Relaxed point defects in MoRuSi (Pnma)

Each is one defect in a periodic cell, named by the atoms that it adds and removes. Nearby atoms may have rearranged, and its site needn't be the most stable one. Unless it was free, the lattice is the bulk crystal's, which may come from another functional.

One interstitial H atom (HMo16Ru16Si16, net moment 1.3 μB), relaxed in r2SCAN with the lattice free:
49
Lattice="6.2814 0 7.1342 6.2739 0 -7.1279 -6.2777 7.5034 -0.0032" pbc="T T T"
Mo 2.997 2.952 -5.927
Mo -0.136 6.718 -4.824
Si 1.594 4.685 -4.417
Ru 4.069 0.933 -4.066
Ru 4.102 4.685 -3.983
Ru 2.216 2.814 -3.161
Ru 2.216 6.556 -3.161
Si 4.577 2.77 -2.676
Si -1.686 6.582 -2.701
Si 4.577 6.6 -2.676
Mo 6.472 0.922 -2.42
Mo 0.11 4.685 -2.293
Mo 6.397 4.685 -2.282
Mo 3.25 0.922 -1.311
Mo 9.528 0.945 -1.307
Mo 3.33 4.685 -1.187
Si 1.458 2.834 -0.919
Si 7.738 2.829 -0.921
Si 1.458 6.536 -0.919
Ru -0.92 2.804 -0.463
Ru 5.364 2.813 -0.454
Ru -0.92 6.566 -0.463
Ru 5.364 6.557 -0.454
Ru 0.947 0.936 0.363
Ru 7.224 0.93 0.366
Ru 0.929 4.685 0.456
Ru 7.217 4.685 0.455
Si 4.746 0.937 0.797
Si 11.023 0.93 0.8
Si -1.383 4.685 0.884
Si 4.926 4.685 0.934
Mo 3.015 2.956 1.194
Mo -3.277 6.419 1.201
Mo 3.015 6.414 1.194
Mo -0.125 2.629 2.3
Mo 6.145 2.652 2.31
Mo -0.125 6.741 2.3
Si 1.786 0.926 2.58
Si 8.064 0.941 2.583
Si 1.66 4.685 2.704
H -0.426 4.685 3.028
Ru 4.073 0.934 3.065
Ru 4.1 4.685 3.15
Ru 2.216 2.803 3.963
Ru 2.216 6.567 3.963
Si 4.596 2.788 4.433
Mo 6.475 0.945 4.711
Mo 3.322 4.685 5.919
Si 1.464 6.541 6.207
